Relaxed structures: Ag2FeSnSe4

In Ag2FeSnSe4, one Sn atom in 4 was replaced by V, Sb or Pb. All runs used one cell of 32 atoms, in which the atoms and the lattice relaxed.

Ag2FeSnSe4 (Pmn21), spin-polarized, relaxed in r2SCAN:
{"group": "Pmn2_1", "cell": {"a": 8.217, "b": 7.379, "c": 6.943}, "sites": [["Ag", "4b", 0.2482, 0.6744, 0.0008], ["Fe", "2a", 0, 0.837, 0.4811], ["Se", "2a", 0, 0.1425, 0.3589], ["Se", "2a", 0, 0.8417, 0.8333], ["Se", "4b", 0.2418, 0.6682, 0.3792], ["Sn", "2a", 0, 0.1581, 0.9877]]}

Ag2FeSnSe4 (Pmn21), spin-polarized, relaxed in PBEsol:
{"group": "Pmn2_1", "cell": {"a": 8.15, "b": 7.254, "c": 6.828}, "sites": [["Ag", "4b", 0.2473, 0.6773, 0.9989], ["Fe", "2a", 0, 0.8306, 0.4809], ["Se", "2a", 0, 0.1371, 0.3729], ["Se", "2a", 0, 0.8354, 0.827], ["Se", "4b", 0.2333, 0.6634, 0.3765], ["Sn", "2a", 0, 0.1617, 0.9893]]}

Ag2FeSnSe4 (Pmn21), spin-polarized, relaxed in HSE06:
{"group": "Pmn2_1", "cell": {"a": 8.271, "b": 7.45, "c": 6.973}, "sites": [["Ag", "4b", 0.2483, 0.172, 0.9996], ["Fe", "2a", 0, 0.3423, 0.4817], ["Se", "2a", 0, 0.3459, 0.8411], ["Se", "2a", 0, 0.6498, 0.3529], ["Se", "4b", 0.2469, 0.171, 0.3795], ["Sn", "2a", 0, 0.6581, 0.9873]]}

Ag2FeSnSe4 (started in Pmn21), spin-polarized, relaxed in LC-ωPBE:
{"group": "Pm", "cell": {"a": 6.89, "b": 8.137, "c": 7.374, "beta": 90.0}, "sites": [["Ag", "2c", 0.4994, 0.2521, 0.8278], ["Ag", "2c", 0.9995, 0.2479, 0.1722], ["Fe", "1a", 0.5188, 0, 0.343], ["Fe", "1b", 0.0187, 0.5, 0.657], ["Se", "1a", 0.1585, 0, 0.3499], ["Se", "1a", 0.6508, 0, 0.6498], ["Se", "1b", 0.1508, 0.5, 0.3502], ["Se", "1b", 0.6584, 0.5, 0.6501], ["Se", "2c", 0.1194, 0.2514, 0.829], ["Se", "2c", 0.6194, 0.2485, 0.171], ["Sn", "1a", 0.0134, 0, 0.659], ["Sn", "1b", 0.5134, 0.5, 0.341]]}

V substituting for Sn in Ag2FeSnSe4 (Pmn21), 1 in 4, spin-polarized, relaxed in r2SCAN:
32
Lattice="0 7.2974 6.9149 0 -7.338 6.9576 8.1479 -0.0203 6.9363" pbc="T T T"
Ag 2.06 1.246 3.388
Fe 0 -2.543 3.616
Se 1.944 -1.242 4.312
Se 0 2.578 4.453
Se 0 -4.723 4.692
Ag 1.929 -1.355 6.94
Ag 6.12 -1.209 6.967
Fe 4.087 2.446 7.032
Sn 0 2.479 7.016
V 0 -4.834 7.061
Se 1.988 -5.982 7.731
Se 6.16 1.336 7.71
Se 2.105 1.186 7.77
Se 4.068 -2.614 7.913
Se 0 -2.72 8.112
Se 0 4.808 8.088
Ag 6.088 1.226 10.325
Ag 1.957 1.268 10.385
Sn 4.079 -2.527 10.494
Sn 4.069 4.79 10.472
Fe 0 -2.519 10.553
Se 6.203 -1.263 11.248
Se 6.188 6.061 11.244
Se 1.96 -1.256 11.265
Se 4.089 -4.874 11.542
Se 4.059 2.443 11.521
Ag 6.219 -1.375 13.876
Ag 2.027 -1.23 13.903
Fe 4.061 2.426 13.968
Se 6.043 1.165 14.706
Se 4.08 -2.635 14.849
Ag 6.19 1.247 17.321

V substituting for Sn in Ag2FeSnSe4 (Pmn21), 1 in 4, spin-polarized, relaxed in PBEsol:
32
Lattice="0 7.186 6.8358 0 -7.1858 6.8355 8.0381 0.0001 6.8356" pbc="T T T"
Ag 2.042 1.278 3.35
Fe 0 -2.455 3.589
Se 1.843 -1.158 4.258
Se 0 2.606 4.319
Se 0 -4.61 4.587
Ag 1.907 -1.361 6.829
V 0 -4.701 6.941
Ag 6.089 -1.195 6.861
Sn 0 2.398 6.92
Fe 4.058 2.369 6.944
Se 1.941 -5.872 7.605
Se 6.097 1.314 7.606
Se 4.042 -2.593 7.686
Se 2.167 1.115 7.671
Se 0 -2.632 8.045
Se 0 4.744 8.066
Ag 1.957 1.32 10.223
Ag 5.996 1.278 10.185
Sn 4.028 -2.421 10.312
Sn 4.011 4.765 10.312
Fe 0 -2.376 10.409
Se 6.195 -1.158 11.094
Se 1.869 -1.143 11.113
Se 6.169 6.043 11.113
Se 4.03 -4.788 11.415
Se 4.008 2.398 11.415
Ag 6.131 -1.361 13.664
Ag 1.949 -1.195 13.697
Fe 3.98 2.369 13.78
Se 3.996 -2.593 14.522
Se 5.871 1.116 14.507
Ag 6.081 1.32 17.058

V substituting for Sn in Ag2FeSnSe4 (Pmn21), 1 in 4, spin-polarized, relaxed in HSE06:
32
Lattice="0 7.3774 6.9365 0 -7.4145 6.9751 8.2151 -0.0186 6.9558" pbc="T T T"
Ag 2.072 1.24 3.411
Fe 0 -2.605 3.626
Se 2.008 -1.276 4.322
Se 0 2.558 4.49
Se 0 -4.823 4.729
Ag 1.962 -1.335 6.971
Ag 6.176 -1.214 6.995
Sn 0 2.515 7.031
V 0 -4.907 7.079
Fe 4.113 2.52 7.059
Se 1.985 -6.033 7.744
Se 6.23 1.363 7.725
Se 2.074 1.231 7.791
Se 4.099 -2.581 7.982
Se 0 -2.784 8.066
Se 0 4.833 8.063
Ag 6.144 1.222 10.366
Ag 1.999 1.257 10.428
Sn 4.11 -2.552 10.532
Sn 4.105 4.844 10.512
Fe 0 -2.578 10.563
Se 2.016 -1.29 11.293
Se 6.207 -1.294 11.277
Se 6.199 6.106 11.274
Se 4.118 -4.89 11.524
Se 4.097 2.506 11.505
Ag 6.253 -1.354 13.926
Ag 2.04 -1.232 13.951
Fe 4.102 2.501 14.015
Se 6.141 1.212 14.747
Se 4.116 -2.6 14.938
Ag 6.216 1.238 17.383

V substituting for Sn in Ag2FeSnSe4 (Pmn21), 1 in 4, spin-polarized, relaxed in LC-ωPBE:
32
Lattice="0 7.3034 6.8569 0 -7.3446 6.8997 8.0943 -0.0206 6.8783" pbc="T T T"
Ag 2.037 1.232 3.372
Fe 0 -2.584 3.594
Se 1.992 -1.262 4.264
Se 0 2.536 4.464
Se 0 -4.78 4.686
Ag 1.928 -1.324 6.879
Ag 6.096 -1.22 6.913
V 0 -4.867 7.003
Sn 0 2.474 6.958
Fe 4.049 2.509 6.977
Se 6.137 1.339 7.633
Se 1.958 -5.985 7.655
Se 2.038 1.217 7.694
Se 4.038 -2.551 7.918
Se 0 -2.779 7.988
Se 0 4.744 7.973
Ag 1.985 1.234 10.3
Ag 6.057 1.211 10.251
Sn 4.048 -2.524 10.418
Sn 4.046 4.8 10.396
Fe 0 -2.555 10.465
Se 6.103 -1.283 11.142
Se 6.092 6.044 11.144
Se 2.002 -1.28 11.165
Se 4.055 -4.814 11.39
Se 4.039 2.51 11.369
Ag 6.166 -1.345 13.758
Ag 1.998 -1.241 13.791
Fe 4.045 2.488 13.856
Se 6.057 1.197 14.573
Se 4.056 -2.571 14.796
Ag 6.11 1.213 17.178

Sb substituting for Sn in Ag2FeSnSe4 (Pmn21), 1 in 4, spin-polarized, relaxed in r2SCAN:
32
Lattice="0 7.3618 6.9302 0 -7.396 6.9663 8.2529 -0.0171 6.9482" pbc="T T T"
Ag 2.114 1.316 3.509
Fe 0 -2.473 3.586
Se 1.996 -1.237 4.304
Se 0 2.653 4.424
Ag 2.016 -1.356 6.928
Ag 6.156 -1.31 6.954
Sn 0 2.533 7.004
Sb 0 -4.946 7.051
Fe 4.08 2.431 7.102
Se 2.086 1.202 7.758
Se 5.987 1.178 7.844
Se 2.266 -6.201 7.863
Se 4.102 -2.679 7.921
Se 0 4.877 8.065
Se 0 -2.547 8.154
Ag 2.089 1.282 10.385
Sn 4.128 -2.552 10.502
Ag 6.138 1.299 10.457
Sn 4.125 4.827 10.484
Fe 0 -2.461 10.576
Se 6.257 -1.254 11.252
Se 2.013 -1.244 11.271
Se 0 2.654 11.291
Se 6.24 6.135 11.253
Se 4.157 -4.863 11.631
Se 4.096 2.516 11.613
Ag 6.237 -1.373 13.876
Ag 2.097 -1.327 13.902
Fe 4.173 2.414 14.05
Se 6.167 1.185 14.706
Se 4.151 -2.696 14.869
Ag 6.164 1.264 17.334

Sb substituting for Sn in Ag2FeSnSe4 (Pmn21), 1 in 4, spin-polarized, relaxed in PBEsol:
32
Lattice="0 7.2078 6.8216 0 -7.2457 6.8619 8.1978 -0.0189 6.8417" pbc="T T T"
Fe 0 -2.381 3.5
Ag 2.097 1.287 3.467
Se 1.871 -1.182 4.282
Se 0 2.595 4.281
Ag 6.125 -1.288 6.847
Sb 0 -4.939 6.926
Ag 1.993 -1.346 6.858
Sn 0 2.442 6.9
Fe 4.048 2.375 6.951
Se 4.08 -2.636 7.73
Se 2.158 1.149 7.667
Se 5.859 1.144 7.746
Se 2.339 -6.083 7.766
Se 0 -2.528 8.039
Se 0 4.832 7.962
Ag 2.053 1.263 10.249
Ag 6.101 1.268 10.308
Sn 4.093 4.794 10.343
Fe 0 -2.424 10.39
Sn 4.105 -2.433 10.363
Se 1.881 -1.198 11.112
Se 6.327 -1.201 11.124
Se 0 2.633 11.055
Se 6.317 6.029 11.092
Se 4.066 2.406 11.436
Se 4.132 -4.82 11.456
Ag 6.205 -1.365 13.699
Ag 2.073 -1.307 13.689
Fe 4.15 2.356 13.793
Se 6.04 1.13 14.508
Se 4.117 -2.654 14.572
Ag 6.145 1.244 17.091

Sb substituting for Sn in Ag2FeSnSe4 (Pmn21), 1 in 4, spin-polarized, relaxed in HSE06:
32
Lattice="0 7.4439 6.9363 0 -7.4611 6.954 8.3487 -0.0086 6.9451" pbc="T T T"
Ag 2.129 1.316 3.475
Fe 0 -2.53 3.611
Se 2.067 -1.265 4.286
Se 0 -4.822 4.508
Se 0 2.614 4.456
Ag 2.071 -1.297 6.927
Ag 6.236 -1.34 6.955
Sn 0 2.56 7.01
Sb 0 -4.977 7.107
Fe 4.105 2.505 7.101
Se 2.265 -6.25 7.798
Se 6.084 1.202 7.789
Se 2.063 1.264 7.785
Se 0 -2.558 8.04
Se 4.14 -2.635 7.951
Se 0 4.887 8.026
Ag 2.107 1.297 10.442
Ag 6.22 1.307 10.42
Sn 4.176 -2.553 10.499
Fe 0 -2.529 10.549
Sn 4.173 4.899 10.49
Se 2.072 -1.28 11.248
Se 6.282 -1.273 11.231
Se 6.277 6.172 11.239
Se 4.18 -4.866 11.542
Se 4.169 2.587 11.533
Ag 2.113 -1.349 13.9
Ag 6.278 -1.306 13.872
Fe 4.244 2.496 14.046
Se 6.285 1.255 14.73
Se 4.209 -2.644 14.896
Ag 6.242 1.288 17.387

Sb substituting for Sn in Ag2FeSnSe4 (Pmn21), 1 in 4, spin-polarized, relaxed in LC-ωPBE:
32
Lattice="0 7.3272 6.8165 0 -7.3591 6.8499 8.2836 -0.0159 6.8332" pbc="T T T"
Ag 2.114 1.295 3.383
Fe 0 -2.504 3.597
Se 2.071 -1.254 4.211
Se 0 2.542 4.388
Se 0 -4.77 4.547
Ag 2.03 -1.289 6.821
Ag 6.211 -1.322 6.849
Sn 0 2.51 6.895
Fe 4.004 2.503 6.962
Sb 0 -5.014 7.063
Se 2.335 -6.139 7.64
Se 5.948 1.204 7.624
Se 2.015 1.243 7.667
Se 4.105 -2.564 7.834
Se 0 -2.636 7.877
Se 0 4.789 7.905
Ag 6.17 1.279 10.216
Sn 4.14 -2.509 10.33
Ag 2.073 1.275 10.301
Sn 4.144 4.834 10.313
Fe 0 -2.53 10.37
Se 6.213 -1.27 11.044
Se 6.225 6.055 11.036
Se 2.058 -1.289 11.053
Se 4.141 -4.784 11.331
Se 4.142 2.559 11.314
Ag 2.073 -1.338 13.682
Ag 6.254 -1.305 13.654
Fe 4.279 2.487 13.795
Se 6.269 1.227 14.5
Se 4.178 -2.58 14.667
Ag 6.21 1.259 17.134

Pb substituting for Sn in Ag2FeSnSe4 (Pmn21), 1 in 4, spin-polarized, relaxed in r2SCAN:
32
Lattice="0 7.3719 6.9506 0 -7.4036 6.9841 8.2661 -0.0158 6.9673" pbc="T T T"
Fe 0 -2.485 3.536
Ag 2.123 1.314 3.549
Se 1.986 -1.26 4.315
Se 0 2.662 4.44
Ag 1.993 -1.346 6.946
Pb 0 -4.991 7.037
Ag 6.113 -1.304 6.982
Sn 0 2.559 7.019
Fe 4.09 2.447 7.12
Se 2.089 1.226 7.756
Se 2.381 -6.248 7.938
Se 5.885 1.139 7.922
Se 4.083 -2.691 7.968
Se 0 4.927 8.036
Se 0 -2.468 8.209
Ag 2.091 1.257 10.39
Ag 6.143 1.299 10.517
Sn 4.145 4.839 10.542
Fe 0 -2.455 10.592
Sn 4.121 -2.549 10.559
Se 0 2.663 11.169
Se 6.28 -1.276 11.283
Se 2.011 -1.241 11.327
Se 6.255 6.147 11.31
Se 4.191 -4.876 11.677
Se 4.075 2.512 11.66
Ag 6.273 -1.362 13.914
Ag 2.153 -1.32 13.949
Fe 4.176 2.431 14.087
Se 6.177 1.21 14.723
Se 4.183 -2.706 14.935
Ag 6.175 1.241 17.358

Pb substituting for Sn in Ag2FeSnSe4 (Pmn21), 1 in 4, spin-polarized, relaxed in PBEsol:
32
Lattice="0 7.2494 6.8485 0 -7.2639 6.8638 8.1962 -0.0072 6.8561" pbc="T T T"
Fe 0 -2.394 3.472
Ag 2.095 1.287 3.496
Se 1.892 -1.207 4.277
Se 0 2.633 4.294
Pb 0 -4.911 6.913
Ag 1.972 -1.308 6.86
Ag 6.069 -1.302 6.872
Sn 0 2.506 6.911
Fe 4.061 2.38 6.989
Se 4.033 -2.657 7.744
Se 2.132 1.191 7.662
Se 2.382 -6.155 7.808
Se 5.814 1.101 7.8
Se 0 4.899 7.944
Se 0 -2.387 8.122
Ag 2.078 1.274 10.251
Sn 4.092 -2.457 10.374
Fe 0 -2.37 10.441
Ag 6.101 1.28 10.352
Sn 4.104 4.8 10.366
Se 0 2.648 10.947
Se 6.304 -1.214 11.133
Se 1.916 -1.172 11.16
Se 6.28 6.084 11.152
Se 4.137 -4.83 11.495
Se 4.059 2.427 11.487
Ag 2.127 -1.309 13.728
Ag 6.224 -1.316 13.716
Fe 4.135 2.373 13.845
Se 6.064 1.184 14.518
Se 4.163 -2.665 14.6
Ag 6.119 1.267 17.107

Pb substituting for Sn in Ag2FeSnSe4 (Pmn21), 1 in 4, spin-polarized, relaxed in HSE06:
32
Lattice="0 7.465 6.9917 0 -7.4514 6.977 8.298 0.0068 6.9844" pbc="T T T"
Ag 2.098 1.287 3.52
Fe 0 -2.547 3.583
Se 2.044 -1.284 4.328
Se 0 2.626 4.513
Ag 2.055 -1.269 6.979
Ag 6.199 -1.285 7.001
Pb 0 -4.899 7.061
Sn 0 2.567 7.063
Fe 4.137 2.554 7.12
Se 2.09 1.289 7.812
Se 2.172 -6.212 7.852
Se 6.126 1.246 7.86
Se 4.126 -2.615 8.017
Se 0 -2.487 8.134
Se 0 4.899 8.067
Ag 2.098 1.286 10.46
Ag 6.2 1.294 10.504
Fe 0 -2.513 10.623
Sn 4.147 -2.544 10.57
Sn 4.151 4.914 10.578
Se 2.061 -1.26 11.333
Se 6.254 -1.277 11.313
Se 6.237 6.198 11.34
Se 0 2.617 11.411
Se 4.16 -4.872 11.591
Se 4.138 2.586 11.598
Ag 2.099 -1.278 13.986
Ag 6.244 -1.262 13.963
Fe 4.161 2.561 14.104
Se 6.208 1.296 14.796
Se 4.172 -2.608 15.001
Ag 6.201 1.293 17.444

Pb substituting for Sn in Ag2FeSnSe4 (Pmn21), 1 in 4, spin-polarized, relaxed in LC-ωPBE:
32
Lattice="0 7.3869 6.9032 0 -7.3752 6.8904 8.1665 0.0059 6.8968" pbc="T T T"
Ag 2.067 1.271 3.467
Fe 0 -2.53 3.551
Se 2.026 -1.271 4.268
Se 0 2.589 4.475
Ag 6.117 -1.276 6.901
Ag 2.028 -1.25 6.888
Pb 0 -4.861 6.987
Sn 0 2.53 6.98
Fe 4.071 2.54 7.032
Se 2.114 -6.141 7.74
Se 6.053 1.24 7.747
Se 2.049 1.277 7.713
Se 4.067 -2.58 7.939
Se 4.1 4.801 7.946
Se 0 -2.511 8.009
Se 0 4.817 7.971
Ag 2.074 1.272 10.331
Sn 4.083 -2.508 10.439
Ag 6.1 1.277 10.363
Sn 4.083 4.873 10.446
Fe 0 -2.508 10.486
Se 2.036 -1.253 11.177
Se 6.141 -1.265 11.165
Se 6.131 6.128 11.184
Se 0 2.58 11.315
Se 4.09 -4.789 11.438
Se 4.077 2.592 11.445
Ag 2.049 -1.27 13.797
Ag 6.139 -1.244 13.785
Fe 4.096 2.546 13.929
Se 6.117 1.282 14.609
Ag 6.092 1.277 17.228
